Relaxed structures: Fm-3m Au(111) on I4/mcm Ta2Ni(101)

7 cells of Au(111) on 2 of Ta2Ni(101), with [1-21] along [1-1-1]; the film is strained by −0.9% and −4.9% in the plane and +3.8% along its normal. The learned potential PET-MAD placed the film on the substrate, for up to three pairs of terminations. DFT then relaxed up to 6 Å on each side of the interface, with the rest of the substrate held and the rest of the film rigid, and the same atoms of each slab alone.

The interface (Au35Ni14Ta28), relaxed in r2SCAN+rVV10:
77
Lattice="4.9849 0 0 2.3413 9.691 0 0 0 38.4" pbc="T T F"
Ta 4.051 0.545 7.255
Ta 5.222 5.391 7.255
Ni 1.558 1.138 7.393
Ni 2.728 5.984 7.393
Ta 2.789 3.408 7.873
Ta 3.959 8.253 7.873
Ta 5.195 2.835 8.957
Ta 6.366 7.68 8.957
Ni 0.317 0.24 9.318
Ni 1.487 5.085 9.318
Ta 2.774 0.937 9.628
Ta 3.945 5.782 9.628
Ta 2.792 3.421 10.852
Ta 3.963 8.267 10.852
Ni 5.277 4.159 11.187
Ni 6.447 9.005 11.187
Ta 0.397 1.568 11.549
Ta 1.568 6.414 11.549
Ta 2.818 0.97 12.734
Ta 3.988 5.816 12.734
Ni 4.097 3.225 13.08
Ni 5.268 8.071 13.08
Ta 1.605 3.939 13.426
Ta 2.775 8.785 13.426
Ta 0.446 1.597 14.629
Ta 1.616 6.444 14.624
Ni 2.924 2.299 14.988
Ni 4.084 7.162 14.982
Ta 4.213 4.569 15.335
Ta 5.384 9.405 15.356
Ta 1.651 4.002 16.501
Ta 2.818 8.848 16.587
Ni 1.746 1.392 16.922
Ni 2.951 6.239 16.904
Ta 5.437 6.98 17.146
Ta 4.252 2.133 17.171
Ta 4.279 4.612 18.449
Ta 5.401 9.435 18.404
Ni 1.793 5.213 18.76
Ni 0.587 0.402 18.915
Ta 1.754 2.729 18.997
Ta 2.972 7.502 19.072
Au 5.463 6.85 20.047
Au 4.131 2.223 20.082
Au 3.108 5.489 21.046
Au 6.386 9.342 21.071
Au 5.679 4.211 21.157
Au 1.631 1.378 21.305
Au 3.847 8.31 21.551
Au 3.082 4.076 23.522
Au 3.172 1.345 23.624
Au 5.596 2.753 23.607
Au 5.536 5.502 23.64
Au 3.027 6.807 23.698
Au 5.587 8.254 23.71
Au 3.01 9.679 23.774
Au 4.801 1.304 26.134
Au 2.287 2.688 26.134
Au 4.758 4.073 26.134
Au 2.244 5.457 26.134
Au 4.715 6.841 26.134
Au 2.201 8.226 26.134
Au 4.672 9.61 26.134
Au 1.478 1.298 28.606
Au 3.948 2.682 28.606
Au 1.434 4.067 28.606
Au 3.905 5.451 28.606
Au 6.376 6.836 28.606
Au 3.862 8.22 28.606
Au 6.333 9.604 28.606
Au 3.136 1.296 31.143
Au 5.606 2.681 31.143
Au 3.092 4.065 31.143
Au 5.563 5.449 31.143
Au 3.049 6.834 31.143
Au 5.52 8.218 31.143
Au 3.006 9.603 31.143

The strained slab of Fm-3m Au(111) alone (Au35), relaxed in r2SCAN+rVV10:
35
Lattice="4.9849 0 0 2.3413 9.691 0 0 0 23.04" pbc="T T F"
Au 3.949 0.01 6.548
Au 1.434 1.394 6.547
Au 3.905 2.779 6.548
Au 1.392 4.163 6.548
Au 3.863 5.548 6.549
Au 6.334 6.932 6.548
Au 3.82 8.316 6.548
Au 3.075 1.347 9.077
Au 5.547 2.732 9.077
Au 3.033 4.116 9.078
Au 5.504 5.5 9.078
Au 2.989 6.885 9.077
Au 5.46 8.269 9.078
Au 2.946 9.654 9.078
Au 4.727 1.319 11.525
Au 2.213 2.703 11.525
Au 4.684 4.088 11.525
Au 2.169 5.472 11.525
Au 4.64 6.857 11.525
Au 2.126 8.241 11.525
Au 4.597 9.626 11.525
Au 1.403 1.313 13.996
Au 3.874 2.698 13.996
Au 1.36 4.082 13.996
Au 3.831 5.466 13.996
Au 6.302 6.851 13.996
Au 3.788 8.235 13.996
Au 6.258 9.62 13.996
Au 3.061 1.312 16.534
Au 5.532 2.696 16.534
Au 3.018 4.08 16.534
Au 5.489 5.465 16.534
Au 2.975 6.849 16.534
Au 5.446 8.234 16.534
Au 2.932 9.618 16.534

The interface (Au35Ni14Ta28), relaxed in r2SCAN+rVV10:
77
Lattice="4.9849 0 0 2.3413 9.691 0 0 0 38.4" pbc="T T F"
Ni 1.544 1.337 6.89
Ni 2.715 6.183 6.89
Ta 2.782 3.496 7.388
Ta 3.953 8.342 7.388
Ta 5.197 2.803 8.436
Ta 6.368 7.649 8.436
Ni 0.302 0.237 8.672
Ni 1.472 5.083 8.672
Ta 2.859 0.952 8.934
Ta 4.03 5.798 8.934
Ta 2.793 3.443 10.261
Ta 3.964 8.288 10.261
Ni 5.278 4.166 10.581
Ni 6.449 9.012 10.581
Ta 0.4 1.552 10.949
Ta 1.571 6.398 10.949
Ta 2.818 0.97 12.13
Ta 3.988 5.816 12.13
Ni 4.097 3.225 12.477
Ni 5.268 8.071 12.477
Ta 1.605 3.939 12.823
Ta 2.775 8.785 12.823
Ta 0.434 1.589 14.032
Ta 1.605 6.435 14.032
Ni 2.931 2.298 14.381
Ni 4.099 7.153 14.375
Ta 4.2 4.567 14.717
Ta 5.367 9.405 14.738
Ta 1.641 3.981 15.875
Ta 2.805 8.818 15.929
Ni 1.746 1.376 16.293
Ni 2.946 6.218 16.273
Ta 4.218 2.088 16.634
Ta 5.395 6.923 16.642
Ta 4.218 4.545 17.947
Ta 5.377 9.4 17.903
Ni 0.534 0.427 18.148
Ni 1.741 5.296 18.084
Ta 1.793 2.793 18.42
Ta 3.047 7.551 18.457
Ta 4.212 1.993 19.557
Ta 5.444 6.652 19.635
Au 1.877 0.723 20.309
Au 2.933 5.365 20.356
Au 6.622 8.979 20.49
Au 5.415 4.086 20.793
Au 3.945 7.917 21.487
Au 2.665 2.929 21.878
Au 5.013 1.457 22.156
Au 6.441 6.795 22.449
Au 4.034 5.412 23.033
Au 1.586 4.427 24.038
Au 6.759 9.227 24.008
Au 1.96 1.139 24.068
Au 4.265 7.965 24.149
Au 4.19 2.908 24.24
Au 3.368 1.345 26.487
Au 0.854 2.729 26.487
Au 3.324 4.114 26.487
Au 5.795 5.498 26.487
Au 3.281 6.883 26.487
Au 5.752 8.267 26.487
Au 3.238 9.652 26.487
Au 5.029 1.339 28.958
Au 2.515 2.724 28.958
Au 4.986 4.108 28.958
Au 2.471 5.492 28.958
Au 4.942 6.877 28.958
Au 2.428 8.261 28.958
Au 4.899 9.646 28.958
Au 1.702 1.337 31.495
Au 4.173 2.722 31.495
Au 1.659 4.106 31.495
Au 4.129 5.491 31.495
Au 6.6 6.875 31.495
Au 4.086 8.26 31.495
Au 6.557 9.644 31.495

The interface (Au35Ni14Ta28), relaxed in r2SCAN+rVV10:
77
Lattice="4.9849 0 0 2.3413 9.691 0 0 0 38.4" pbc="T T F"
Ta 5.181 2.824 6.982
Ta 6.352 7.669 6.982
Ta 3.895 0.502 7.944
Ta 5.066 5.347 7.944
Ni 1.473 1.183 8.185
Ni 2.644 6.028 8.185
Ta 2.753 3.473 8.439
Ta 3.924 8.319 8.439
Ta 5.153 2.844 9.777
Ta 6.324 7.689 9.777
Ni 0.302 0.225 10.076
Ni 1.473 5.07 10.076
Ta 2.782 0.95 10.456
Ta 3.953 5.795 10.456
Ta 2.782 3.434 11.652
Ta 3.953 8.279 11.652
Ni 5.275 4.156 11.987
Ni 6.446 9.001 11.987
Ta 0.392 1.556 12.325
Ta 1.562 6.402 12.325
Ta 2.818 0.97 13.534
Ta 3.988 5.816 13.534
Ni 4.097 3.225 13.88
Ni 5.268 8.071 13.88
Ta 1.606 3.942 14.243
Ta 2.783 8.774 14.244
Ta 0.445 1.586 15.405
Ta 1.616 6.439 15.434
Ni 2.918 2.301 15.758
Ni 4.106 7.147 15.803
Ta 4.182 4.559 16.15
Ta 5.392 9.386 16.144
Ta 1.621 3.945 17.386
Ta 2.823 8.806 17.357
Ni 1.773 1.332 17.645
Ni 2.919 6.204 17.698
Ta 4.248 2.105 17.912
Ta 5.44 6.912 18.017
Ta 4.186 4.589 19.171
Ta 5.326 9.48 19.264
Ni 0.417 0.579 19.5
Ni 1.63 5.29 19.594
Au 2.085 2.619 19.824
Au 2.836 7.675 19.847
Au 5.34 7.09 21.039
Au 4.044 1.462 21.443
Au 5.548 4.022 21.598
Au 3.077 5.411 21.647
Au 3.918 9.581 21.63
Au 2.182 6.877 23.846
Au 7.128 9.608 23.84
Au 2.297 1.314 23.878
Au 4.758 2.673 23.911
Au 4.733 5.471 23.922
Au 4.683 8.203 23.876
Au 2.255 4.054 23.952
Au 3.957 1.272 26.365
Au 1.443 2.656 26.365
Au 3.914 4.04 26.365
Au 1.4 5.425 26.365
Au 3.871 6.809 26.365
Au 6.341 8.194 26.365
Au 3.827 9.578 26.365
Au 0.633 1.266 28.837
Au 3.104 2.65 28.837
Au 5.575 4.035 28.837
Au 3.061 5.419 28.837
Au 5.532 6.804 28.837
Au 3.018 8.188 28.837
Au 5.489 9.572 28.837
Au 2.291 1.264 31.374
Au 4.762 2.649 31.374
Au 2.248 4.033 31.374
Au 4.719 5.418 31.374
Au 2.205 6.802 31.374
Au 4.676 8.186 31.374
Au 7.147 9.571 31.374
